Relaxed structures: AlN

A uniaxial stress strained AlN along [001]. Positive strain is tensile. The atoms and the rest of the lattice relaxed, so that the only stress is the imposed one.

AlN (F-43m), +1.5% uniaxial strain along [001], relaxed in r2SCAN (VASP):
{"group": "I-4m2", "cell": {"a": 3.072, "c": 4.433}, "sites": [["Al", "2a", 0, 0, 0], ["N", "2d", 0, 0.5, 0.75]]}

AlN (F-43m), +1.5% uniaxial strain along [001], relaxed in PBEsol (Quantum ESPRESSO):
{"group": "I-4m2", "cell": {"a": 3.079, "c": 4.442}, "sites": [["Al", "2a", 0, 0, 0], ["N", "2d", 0, 0.5, 0.75]]}

AlN (F-43m), +1.5% uniaxial strain along [001], relaxed in PBEsol+D3(BJ) (GPAW):
{"group": "I-4m2", "cell": {"a": 3.069, "c": 4.428}, "sites": [["Al", "2a", 0, 0, 0], ["N", "2d", 0, 0.5, 0.75]]}

AlN (F-43m), +1.5% uniaxial strain along [001], relaxed in MS-B86bl (VASP):
{"group": "I-4m2", "cell": {"a": 3.092, "c": 4.461}, "sites": [["Al", "2a", 0, 0, 0], ["N", "2d", 0, 0.5, 0.75]]}

AlN (F-43m), +3% uniaxial strain along [001], relaxed in r2SCAN (VASP):
{"group": "I-4m2", "cell": {"a": 3.058, "c": 4.498}, "sites": [["Al", "2a", 0, 0, 0], ["N", "2d", 0, 0.5, 0.75]]}

AlN (F-43m), +3% uniaxial strain along [001], relaxed in PBEsol (Quantum ESPRESSO):
{"group": "I-4m2", "cell": {"a": 3.063, "c": 4.508}, "sites": [["Al", "2a", 0, 0, 0], ["N", "2d", 0, 0.5, 0.75]]}

AlN (F-43m), +3% uniaxial strain along [001], relaxed in PBEsol+D3(BJ) (GPAW):
{"group": "I-4m2", "cell": {"a": 3.053, "c": 4.494}, "sites": [["Al", "2a", 0, 0, 0], ["N", "2d", 0, 0.5, 0.75]]}

AlN (F-43m), +3% uniaxial strain along [001], relaxed in MS-B86bl (VASP):
{"group": "I-4m2", "cell": {"a": 3.077, "c": 4.527}, "sites": [["Al", "2a", 0, 0, 0], ["N", "2d", 0, 0.5, 0.75]]}

AlN (F-43m), +4.5% uniaxial strain along [001], relaxed in r2SCAN (VASP):
{"group": "I-4m2", "cell": {"a": 3.044, "c": 4.564}, "sites": [["Al", "2a", 0, 0, 0], ["N", "2d", 0, 0.5, 0.75]]}

AlN (F-43m), +4.5% uniaxial strain along [001], relaxed in PBEsol (Quantum ESPRESSO):
{"group": "I-4m2", "cell": {"a": 3.049, "c": 4.573}, "sites": [["Al", "2a", 0, 0, 0], ["N", "2d", 0, 0.5, 0.75]]}

AlN (F-43m), +4.5% uniaxial strain along [001], relaxed in PBEsol+D3(BJ) (GPAW):
{"group": "I-4m2", "cell": {"a": 3.038, "c": 4.559}, "sites": [["Al", "2a", 0, 0, 0], ["N", "2d", 0, 0.5, 0.75]]}

AlN (F-43m), +4.5% uniaxial strain along [001], relaxed in MS-B86bl (VASP):
{"group": "I-4m2", "cell": {"a": 3.064, "c": 4.593}, "sites": [["Al", "2a", 0, 0, 0], ["N", "2d", 0, 0.5, 0.75]]}

AlN (F-43m), +4.5% uniaxial strain along [001], other dimensions held, relaxed in r2SCAN (VASP):
{"group": "I-4m2", "cell": {"a": 3.088, "c": 4.564}, "sites": [["Al", "2a", 0, 0, 0], ["N", "2d", 0, 0.5, 0.75]]}

AlN (F-43m), +4.5% uniaxial strain along [001], other dimensions held, relaxed in PBEsol (Quantum ESPRESSO):
{"group": "I-4m2", "cell": {"a": 3.095, "c": 4.573}, "sites": [["Al", "2a", 0, 0, 0], ["N", "2d", 0, 0.5, 0.75]]}

AlN (F-43m), +4.5% uniaxial strain along [001], other dimensions held, relaxed in PBEsol+D3(BJ) (GPAW):
{"group": "I-4m2", "cell": {"a": 3.085, "c": 4.559}, "sites": [["Al", "2a", 0, 0, 0], ["N", "2d", 0, 0.5, 0.75]]}

AlN (F-43m), +4.5% uniaxial strain along [001], other dimensions held, relaxed in MS-B86bl (VASP):
{"group": "I-4m2", "cell": {"a": 3.108, "c": 4.593}, "sites": [["Al", "2a", 0, 0, 0], ["N", "2d", 0, 0.5, 0.75]]}
